Relaxed surfaces of Ge2P6AlLi7 (P1)

Miller indices refer to the conventional cell with roughly a = 7.0 Å, b = 7.0 Å, c = 7.9 Å, alpha = 106.3°, beta = 106.3°, gamma = 119.2°. A slab's termination, or an adsorbate's site, needn't be the most stable one. Unless it was free, the lattice is the bulk crystal's, which may come from another functional.

A (001) slab (2 Al, 4 Ge, 14 Li and 12 P atoms), relaxed in r2SCAN with the first 16 atoms held:
32
Lattice="7.0039 0 0 3.475 6.1384 0 0 0 25.6376" pbc="T T F"
Li 7.95 1.819 10.263
Ge 4.82 3.836 10.331
Al 8.295 6.051 10.286
P 3.801 1.889 11.139
P 7.055 4.113 11.052
P 3.518 5.731 11.258
Li 2.291 3.623 12.045
Li 5.931 6.08 12.007
Li 6.864 3.734 13.592
Li 3.716 1.802 13.663
Ge 3.624 5.698 13.791
P 5.803 5.815 14.367
P 5.988 1.545 14.512
P 2.453 3.816 14.485
Li 1.37 1.714 15.142
Li 8.064 5.716 15.242
Li 2.45 4.109 7.079
Li 5.752 5.991 7.17
Ge 5.969 1.848 7.522
P 1.155 1.992 7.523
P 4.793 3.804 7.907
P 8.225 6.117 7.868
Li 7.207 3.996 8.597
Li 3.348 1.897 8.696
Ge 6.071 1.536 16.917
Al 2.626 3.714 16.888
Li 5.675 5.611 16.889
P 1.319 1.82 17.673
P 8.552 5.689 17.712
P 4.834 3.349 17.77
Li 3.622 1.363 18.665
Li 7.14 3.779 18.658

A (001) slab (4 Al, 8 Ge, 28 Li and 24 P atoms), relaxed in r2SCAN with the first 22 atoms held:
64
Lattice="7.0538 0 0 0.1529 12.1899 0 0 0 27.2553" pbc="T T F"
P 3.27 5.857 11.258
P 6.873 11.952 11.258
Li 4.762 3.929 12.007
Li 0.831 5.886 12.045
Li 1.312 10.024 12.007
Li 4.434 11.981 12.045
Li 3.181 1.962 13.592
Li 6.784 8.057 13.592
Li 7.002 3.749 13.663
Li 3.552 9.844 13.663
Ge 3.294 5.749 13.791
Ge 6.897 11.844 13.791
P 4.469 3.91 14.367
P 1.019 10.005 14.367
P 0.844 1.645 14.512
P 1.079 5.84 14.485
P 4.447 7.74 14.512
P 4.682 11.935 14.485
Li 5.769 5.747 15.142
Li 2.319 11.842 15.142
Li 5.496 1.894 15.242
Li 2.046 7.989 15.242
Li 1.384 5.98 7.171
Li 1.139 10.405 7.189
Li 3.941 2.196 7.285
P 2.592 0.117 7.366
P 5.93 6.043 7.536
Ge 1.186 1.677 7.848
Ge 4.774 7.837 7.799
P 2.524 8.082 7.928
P 2.19 3.809 8.018
P 5.866 9.909 8.031
P 6.051 1.347 8.065
Li 6.64 3.841 8.394
Li 3.545 10.324 8.537
Li 0.186 7.9 8.582
Li 2.178 0.079 10.096
Li 5.734 6.008 10.159
Al 5.789 1.838 10.308
Ge 2.224 3.756 10.338
Al 2.445 7.976 10.306
Ge 5.869 9.88 10.371
P 3.528 1.972 11.123
P 7.04 3.755 11.085
P 0.137 8.046 11.081
P 3.645 9.862 11.122
Li 4.216 3.821 16.734
Li 0.769 9.92 16.733
Ge 0.912 1.627 16.846
Al 1.065 5.645 16.826
Ge 4.519 7.723 16.849
Al 4.664 11.742 16.822
P 5.808 5.884 17.742
P 2.351 11.976 17.742
P 5.744 1.435 17.806
P 1.863 3.61 17.849
P 2.3 7.526 17.806
P 5.467 9.707 17.846
Li 3.357 1.771 18.62
Li 6.587 3.638 18.606
Li 6.965 7.87 18.618
Li 3.137 9.734 18.605
Li 3.469 5.573 18.715
Li 7.068 11.672 18.713

A (11-4) slab (6 Al, 12 Ge, 42 Li and 36 P atoms), relaxed in r2SCAN with the first 48 atoms held:
96
Lattice="11.7413 0 0 0.1368 12.1437 0 0 0 26.1282" pbc="T T F"
Ge 0.062 0.002 11.019
P 1.328 1.95 11.02
Li 8.608 3.898 10.987
P 7.269 1.767 11.148
Li 11.568 4.245 11.068
Li 5.662 4.285 11.102
P 1.561 6.088 11.113
P 7.453 6.17 11.096
Al 5.768 7.948 11.118
Li 11.712 7.937 11.052
Li 2.814 8.276 11.062
Li 8.912 8.277 11.112
P 7.086 9.983 11.066
P 1.329 10.193 11.101
Li 2.768 3.931 11.184
Ge 5.968 12.065 11.167
Li 2.838 1.86 13.03
Li 5.682 2.2 13.041
P 9.953 3.907 13.045
Ge 3.066 6.07 12.997
P 4.332 8.017 12.999
Li 11.612 9.966 12.966
Li 2.83 10.313 13.047
P 4.428 0.012 13.092
P 10.321 0.093 13.074
Al 8.635 1.872 13.096
Li 0.038 2.201 13.091
P 4.196 4.117 13.079
Ge 8.835 5.989 13.146
P 10.273 7.835 13.127
Li 8.666 10.352 13.08
Li 5.772 9.998 13.162
Li 2.738 3.89 14.945
P 7.199 1.941 14.978
Li 5.698 4.237 15.025
Li 5.842 7.928 15.009
Li 8.686 8.268 15.019
P 1.216 9.975 15.024
Ge 6.07 12.137 14.976
P 1.399 1.759 15.105
Li 8.639 3.922 15.141
Li 11.533 4.276 15.059
P 7.432 6.08 15.071
P 1.583 6.161 15.053
Al 11.64 7.94 15.075
Li 3.042 8.269 15.07
P 7.2 10.185 15.058
Ge 11.839 12.056 15.125
Li 2.976 3.853 6.834
Li 3.278 8.161 7.015
P 1.348 9.92 7.032
P 1.489 1.8 7.192
P 1.751 6.155 7.187
Li 0.121 4.272 7.368
Ge 0.539 12 7.469
Al 0.335 7.887 7.69
P 10.023 8.085 8.792
P 9.891 4.103 8.866
P 10.396 0.001 8.994
P 4.098 3.896 8.997
Li 5.645 9.992 8.989
Li 5.825 2.181 9.144
Li 11.633 2.181 9.068
P 4.463 7.811 9.139
P 4.573 0.094 9.154
Al 2.88 1.792 9.212
Ge 2.976 5.977 9.225
Li 11.668 10.033 9.23
Li 2.905 10.407 9.189
Li 8.837 1.852 9.267
Li 8.816 10.335 9.285
Ge 9.176 6.083 9.423
Ge 9.256 6.008 16.607
Li 8.92 1.784 16.767
Li 8.963 10.312 16.765
P 4.593 0.098 16.919
Al 2.935 1.836 16.979
P 4.138 3.941 16.978
P 10.199 8.01 16.993
Li 11.722 2.145 17.091
Li 5.828 2.217 17.14
P 4.368 7.934 17.073
Li 5.708 9.948 17.054
Li 2.954 10.261 17.094
P 10.65 12.101 17.146
P 9.977 4.052 17.23
Ge 3.019 6.07 17.19
Li 11.812 9.923 17.224
Ge 0.853 12.04 18.691
Li 0.24 4.252 18.801
P 1.575 1.942 18.95
Li 0.218 7.778 18.851
P 1.845 6.022 19.137
Li 3.179 8.1 19.238
P 1.423 10.038 19.243
Li 3.154 3.961 19.268

A (1-10) slab (2 Al, 4 Ge, 14 Li and 12 P atoms), relaxed in r2SCAN with the first 12 atoms held:
32
Lattice="7.0804 0 0 2.6558 6.5623 0 0 0 24.511" pbc="T T F"
P 4.78 0.784 10.971
Li 4.813 3.309 11.068
Al 9.658 6.494 11.08
P 2.438 4.132 11.153
Li 2.525 1.694 11.409
Li 7.177 4.89 11.408
P 0.983 0.715 13.115
Li 5.798 1.669 13.102
Li 3.721 4.805 13.134
P 5.964 4.031 13.325
Li 8.297 3.257 13.449
Li 6.074 6.491 13.488
Li 2.24 1.554 6.821
Li 7.111 4.746 6.873
P 4.459 0.628 7.057
P 2.327 3.942 7.18
Li 9.352 6.359 7.738
Li 4.522 2.985 7.809
Ge 1.375 3.4 9.148
Ge 6.291 6.54 9.055
P 6.174 4.153 9.224
P 1.315 0.886 9.317
Ge 2.772 6.549 15.163
Ge 4.96 3.499 15.289
P 2.693 4.198 15.326
P 4.913 0.939 15.423
Li 8.102 3.206 16.629
Al 5.923 6.344 16.598
P 1.243 0.8 17.06
P 5.962 4.164 17.341
Li 6.061 1.688 17.557
Li 3.617 4.934 17.553

A (-122) slab (6 Al, 12 Ge, 42 Li and 36 P atoms), relaxed in r2SCAN with the first 48 atoms held:
96
Lattice="11.9678 0 0 3.9495 11.6242 0 0 0 26.5057" pbc="T T F"
Ge 1.455 3.971 11.045
Li 12.041 0.325 11.106
P 3.383 5.418 11.126
P 9.885 7.616 11.086
P 11.392 11.163 11.143
P 2.142 1.755 11.162
Li 10.782 5.26 11.162
Al 8.001 6.164 11.196
Li 12.102 8.701 11.217
Ge 9.274 9.875 11.15
Li 4.239 3.056 11.347
P 8.763 3.865 11.295
P 4.806 9.445 11.341
Li 6.62 10.984 11.259
Li 6.908 2.067 11.425
Li 2.898 7.891 11.364
P 10.619 0.9 13.114
Li 4.756 5.233 13.134
Ge 6.138 8.879 13.072
Li 0.868 1.985 13.245
Ge 10.008 3.159 13.178
P 12.126 4.447 13.171
P 6.825 6.663 13.19
Li 3.497 10.169 13.19
P 8.066 10.326 13.154
Al 12.683 11.072 13.224
Li 7.353 4.268 13.287
P 13.446 8.773 13.323
Li 3.632 1.175 13.392
P 5.539 2.729 13.369
Li 8.922 7.964 13.375
Li 11.591 6.976 13.453
Ge 6.871 2.163 15.1
P 3.334 5.808 15.142
Li 4.231 3.453 15.218
P 8.799 3.61 15.182
Ge 14.691 8.067 15.206
P 4.841 9.355 15.199
Li 9.439 10.142 15.162
P 11.508 11.571 15.218
Al 13.417 4.356 15.252
Li 5.551 6.893 15.273
Li 12.036 9.177 15.315
Li 9.655 1.248 15.403
P 2.212 2.057 15.351
Li 8.314 6.083 15.42
P 10.222 7.638 15.397
Li 0.356 0.26 15.481
Li 5.757 6.833 7.05
Li 6.99 10.55 7.045
P 4.719 9.395 7.146
P 2.127 1.228 7.151
P 3.58 5.632 7.222
Li 1.75 3.707 7.503
Al 3.103 7.849 7.667
Ge 4.323 11.579 7.742
Li 6.228 0.352 8.83
Ge 12.534 10.684 8.815
P 10.556 0.495 8.995
P 5.287 2.68 9.131
Li 7.413 3.852 9.053
Li 11.318 6.927 9.067
P 13.325 8.425 9.058
Al 3.38 1.252 9.189
Ge 4.712 4.976 9.203
Li 13.944 5.969 9.194
P 6.728 6.206 9.202
P 12.091 4.506 9.266
P 8.13 10.588 9.256
Li 6.227 8.743 9.378
Li 15.289 9.824 9.503
Li 10.48 2.81 9.722
Ge 11.839 6.923 16.711
Li 5.312 4.973 16.998
Ge 3.585 1.28 17.086
P 8.009 10.578 17.086
P 5.647 2.487 17.211
Li 10.319 3.474 17.165
P 13.512 8.439 17.242
Li 13.296 10.898 17.175
Li 6.222 0.112 17.285
Al 6.047 9.208 17.277
Li 0.981 2.579 17.449
P 12.352 4.895 17.369
Li 8.798 8.188 17.444
Li 2.712 5.977 17.585
P 10.96 1.059 17.656
P 6.636 6.924 17.698
Ge 0.731 0.357 18.799
P 4.886 6.168 19.013
Li 3.394 8.157 18.976
P 2.572 1.757 19.184
Li 4.567 3.694 19.227
P 5.044 9.854 19.372
Li 7.249 11.036 19.39
Li 6.268 7.772 20.025
